Relaxed structures from a DFT study of CH3CHCHC adsorbed on Ru(10-11)

They can include metastable forms and reference structures, such as a clean host or a free molecule. Learned potentials proposed many of the starting structures, and made any amorphous part.

A slab (C4H5Ru56), relaxed in rev-vdW-DF2 with the first 28 atoms held:
65
Lattice="9.7555 0 0 -4.8777 9.4871 0 0 0 25" pbc="T T F"
Ru 3.493 0 6
Ru 8.371 1.355 6
Ru 3.493 2.711 6
Ru -1.385 4.066 6
Ru 3.493 5.421 6
Ru -1.385 6.777 6
Ru 3.493 8.132 6
Ru 0.866 0 6.343
Ru 5.743 1.355 6.343
Ru 0.866 2.711 6.343
Ru 5.744 4.066 6.343
Ru 0.866 5.421 6.343
Ru 5.744 6.777 6.343
Ru 0.866 8.132 6.343
Ru 7.241 0 8.058
Ru 2.363 1.355 8.058
Ru 7.241 2.711 8.058
Ru 2.363 4.066 8.058
Ru -2.515 5.421 8.058
Ru 2.363 6.777 8.058
Ru -2.515 8.132 8.058
Ru 4.614 0 8.401
Ru -0.264 1.355 8.401
Ru 4.614 2.711 8.401
Ru -0.264 4.066 8.401
Ru 4.614 5.421 8.401
Ru -0.264 6.777 8.401
Ru 4.614 8.132 8.401
Ru 6.11 1.372 10.138
Ru 1.206 2.714 10.15
Ru 1.238 5.42 10.114
Ru 6.09 6.786 10.142
Ru -3.657 9.484 10.142
Ru 6.093 4.079 10.156
Ru 1.242 8.134 10.171
Ru -1.411 8.133 10.449
Ru 8.341 0.008 10.481
Ru 3.479 1.355 10.49
Ru 8.343 2.719 10.495
Ru 3.469 4.06 10.492
Ru -1.409 5.427 10.485
Ru 3.473 6.774 10.477
Ru 0.127 1.347 12.146
Ru 4.995 2.739 12.149
Ru 0.119 4.064 12.139
Ru 4.984 8.13 12.141
Ru 4.989 0.022 12.159
Ru 5.011 5.453 12.151
Ru 0.11 6.765 12.15
Ru 7.229 1.408 12.432
Ru 2.329 2.71 12.421
Ru 7.21 4.078 12.43
Ru 2.315 5.403 12.413
Ru 2.334 0.006 12.459
Ru -2.508 6.783 12.51
Ru 2.363 8.152 12.546
C -1.035 8.121 13.315
C -0.127 8.778 14.223
C 1.256 8.284 14.447
H 1.285 7.216 14.735
H 4.379 0.075 14.9
H 6.963 0.724 15.045
H 3.14 8.823 15.42
C 2.093 9.153 15.371
H 1.683 9.125 16.398

A slab (C4H5Ru56), relaxed in rev-vdW-DF2 with the first 28 atoms held:
65
Lattice="9.7555 0 0 -4.8777 9.4871 0 0 0 25" pbc="T T F"
Ru 3.493 0 6
Ru 8.371 1.355 6
Ru 3.493 2.711 6
Ru -1.385 4.066 6
Ru 3.493 5.421 6
Ru -1.385 6.777 6
Ru 3.493 8.132 6
Ru 0.866 0 6.343
Ru 5.743 1.355 6.343
Ru 0.866 2.711 6.343
Ru 5.744 4.066 6.343
Ru 0.866 5.421 6.343
Ru 5.744 6.777 6.343
Ru 0.866 8.132 6.343
Ru 7.241 0 8.058
Ru 2.363 1.355 8.058
Ru 7.241 2.711 8.058
Ru 2.363 4.066 8.058
Ru -2.515 5.421 8.058
Ru 2.363 6.777 8.058
Ru -2.515 8.132 8.058
Ru 4.614 0 8.401
Ru -0.264 1.355 8.401
Ru 4.614 2.711 8.401
Ru -0.264 4.066 8.401
Ru 4.614 5.421 8.401
Ru -0.264 6.777 8.401
Ru 4.614 8.132 8.401
Ru 1.227 0.015 10.141
Ru 6.102 4.071 10.147
Ru 1.234 8.139 10.129
Ru 6.112 1.356 10.165
Ru 1.234 2.716 10.155
Ru 1.215 5.425 10.154
Ru 6.095 6.785 10.154
Ru 3.476 1.357 10.465
Ru -1.39 2.723 10.479
Ru 3.471 4.074 10.49
Ru -1.404 5.435 10.48
Ru 3.47 6.775 10.49
Ru -1.399 8.146 10.492
Ru 3.477 9.486 10.477
Ru 0.13 1.355 12.127
Ru 0.115 4.074 12.147
Ru 5.008 5.435 12.139
Ru 0.124 6.783 12.142
Ru 5.001 8.142 12.146
Ru 5.009 0.041 12.228
Ru 5.032 2.715 12.161
Ru 7.275 1.367 12.439
Ru 7.224 4.078 12.426
Ru 2.329 5.454 12.423
Ru -2.543 6.769 12.427
Ru 2.321 8.151 12.425
Ru 2.383 2.767 12.547
Ru -2.525 9.417 12.468
C 3.699 1.194 13.354
C 3.514 2.168 14.386
H 1.443 1.782 14.839
C 2.195 2.575 14.765
H 4.379 2.725 14.78
H 2.705 4.572 15.432
H 0.971 4.177 15.528
C 1.983 3.768 15.653
H 2.1 3.49 16.716

A slab (C4H5Ru56), relaxed in rev-vdW-DF2 with the first 28 atoms held:
65
Lattice="9.7555 0 0 -4.8777 9.4871 0 0 0 25" pbc="T T F"
Ru 3.493 0 6
Ru 8.371 1.355 6
Ru 3.493 2.711 6
Ru -1.385 4.066 6
Ru 3.493 5.421 6
Ru -1.385 6.777 6
Ru 3.493 8.132 6
Ru 0.866 0 6.343
Ru 5.743 1.355 6.343
Ru 0.866 2.711 6.343
Ru 5.744 4.066 6.343
Ru 0.866 5.421 6.343
Ru 5.744 6.777 6.343
Ru 0.866 8.132 6.343
Ru 7.241 0 8.058
Ru 2.363 1.355 8.058
Ru 7.241 2.711 8.058
Ru 2.363 4.066 8.058
Ru -2.515 5.421 8.058
Ru 2.363 6.777 8.058
Ru -2.515 8.132 8.058
Ru 4.614 0 8.401
Ru -0.264 1.355 8.401
Ru 4.614 2.711 8.401
Ru -0.264 4.066 8.401
Ru 4.614 5.421 8.401
Ru -0.264 6.777 8.401
Ru 4.614 8.132 8.401
Ru 1.21 2.715 10.148
Ru 1.235 5.418 10.117
Ru 6.09 6.784 10.139
Ru -3.651 9.485 10.145
Ru 6.097 1.362 10.16
Ru 6.091 4.077 10.156
Ru 1.229 8.134 10.158
Ru 8.341 0.01 10.482
Ru 3.474 1.355 10.491
Ru 8.339 2.713 10.495
Ru 3.47 4.068 10.488
Ru -1.413 5.429 10.48
Ru 3.468 6.784 10.496
Ru -1.401 8.15 10.461
Ru 0.14 1.352 12.14
Ru 5.002 2.748 12.138
Ru 0.128 4.063 12.132
Ru 5.002 8.133 12.139
Ru 5.038 0.026 12.25
Ru 5.014 5.442 12.154
Ru 0.11 6.752 12.166
Ru 2.333 0.027 12.443
Ru 7.264 1.421 12.443
Ru 2.329 2.72 12.419
Ru 7.215 4.086 12.425
Ru 2.318 5.42 12.419
Ru -2.526 6.765 12.503
Ru 2.388 8.11 12.465
C -1.087 7.985 13.33
C -0.559 8.922 14.269
C 0.874 9.157 14.309
H 1.464 8.194 14.363
H 7.282 1.152 14.823
H 3.667 0.058 14.9
C 6.309 0.761 15.193
H 5.615 1.61 15.271
H 6.517 0.373 16.206

A slab (C4H5Ru56), relaxed in rev-vdW-DF2 with the first 28 atoms held:
65
Lattice="9.7555 0 0 -4.8777 9.4871 0 0 0 25" pbc="T T F"
Ru 3.493 0 6
Ru 8.371 1.355 6
Ru 3.493 2.711 6
Ru -1.385 4.066 6
Ru 3.493 5.421 6
Ru -1.385 6.777 6
Ru 3.493 8.132 6
Ru 0.866 0 6.343
Ru 5.743 1.355 6.343
Ru 0.866 2.711 6.343
Ru 5.744 4.066 6.343
Ru 0.866 5.421 6.343
Ru 5.744 6.777 6.343
Ru 0.866 8.132 6.343
Ru 7.241 0 8.058
Ru 2.363 1.355 8.058
Ru 7.241 2.711 8.058
Ru 2.363 4.066 8.058
Ru -2.515 5.421 8.058
Ru 2.363 6.777 8.058
Ru -2.515 8.132 8.058
Ru 4.614 0 8.401
Ru -0.264 1.355 8.401
Ru 4.614 2.711 8.401
Ru -0.264 4.066 8.401
Ru 4.614 5.421 8.401
Ru -0.264 6.777 8.401
Ru 4.614 8.132 8.401
Ru 1.212 0.007 10.138
Ru 1.226 2.708 10.145
Ru 1.21 5.426 10.148
Ru 1.235 8.129 10.117
Ru 6.107 1.357 10.158
Ru 6.097 4.073 10.159
Ru 6.091 6.788 10.156
Ru 8.345 0.008 10.497
Ru 3.477 1.374 10.462
Ru 8.341 2.721 10.483
Ru 3.474 4.066 10.491
Ru -1.417 5.424 10.495
Ru 3.47 6.779 10.488
Ru -1.413 8.139 10.48
Ru 0.124 1.356 12.139
Ru 0.14 4.063 12.14
Ru 5.002 5.459 12.138
Ru 0.128 6.774 12.133
Ru 5.038 2.737 12.249
Ru 5.014 8.153 12.154
Ru 0.11 9.463 12.166
Ru 2.333 2.738 12.443
Ru 7.264 4.131 12.443
Ru 2.329 5.431 12.419
Ru -2.541 6.797 12.426
Ru 2.317 8.131 12.419
Ru 7.265 1.334 12.466
Ru -2.526 9.477 12.503
C 3.792 1.209 13.331
C 4.321 2.148 14.269
C 5.755 2.384 14.306
H 6.346 1.42 14.359
H 7.27 3.891 14.81
H 3.671 2.77 14.902
C 6.31 3.475 15.192
H 5.602 4.31 15.289
H 6.544 3.081 16.196

A slab (C4H5Ru56), relaxed in rev-vdW-DF2 with the first 28 atoms held:
65
Lattice="9.7555 0 0 -4.8777 9.4871 0 0 0 25" pbc="T T F"
Ru 3.493 0 6
Ru 8.371 1.355 6
Ru 3.493 2.711 6
Ru -1.385 4.066 6
Ru 3.493 5.421 6
Ru -1.385 6.777 6
Ru 3.493 8.132 6
Ru 0.866 0 6.343
Ru 5.743 1.355 6.343
Ru 0.866 2.711 6.343
Ru 5.744 4.066 6.343
Ru 0.866 5.421 6.343
Ru 5.744 6.777 6.343
Ru 0.866 8.132 6.343
Ru 7.241 0 8.058
Ru 2.363 1.355 8.058
Ru 7.241 2.711 8.058
Ru 2.363 4.066 8.058
Ru -2.515 5.421 8.058
Ru 2.363 6.777 8.058
Ru -2.515 8.132 8.058
Ru 4.614 0 8.401
Ru -0.264 1.355 8.401
Ru 4.614 2.711 8.401
Ru -0.264 4.066 8.401
Ru 4.614 5.421 8.401
Ru -0.264 6.777 8.401
Ru 4.614 8.132 8.401
Ru 6.086 1.366 10.149
Ru 1.23 2.714 10.14
Ru 6.091 4.077 10.133
Ru 6.095 6.778 10.138
Ru 1.224 8.143 10.141
Ru 1.206 0.005 10.153
Ru 1.233 5.424 10.151
Ru 8.347 0.007 10.495
Ru 3.466 1.359 10.494
Ru 8.352 2.723 10.485
Ru 3.467 4.065 10.489
Ru -1.391 5.439 10.457
Ru 3.474 6.785 10.49
Ru -1.402 8.131 10.493
Ru 5 0.024 12.141
Ru 0.136 1.352 12.147
Ru 4.997 5.422 12.141
Ru 5.017 8.126 12.148
Ru 5 2.716 12.15
Ru 0.123 4.082 12.182
Ru 0.173 6.77 12.184
Ru 7.215 1.375 12.419
Ru 2.355 2.687 12.437
Ru 2.363 8.204 12.422
Ru -2.542 9.481 12.422
Ru 7.196 4.04 12.462
Ru 2.405 5.434 12.482
Ru -2.515 6.79 12.475
C -1.202 5.37 13.301
C -0.112 5.033 14.169
C 0.929 6.113 14.158
H 1.981 5.629 14.344
H -0.165 4.276 14.966
H 1.608 7.974 15.097
C 0.83 7.201 15.225
H -0.15 7.698 15.178
H 0.952 6.761 16.232
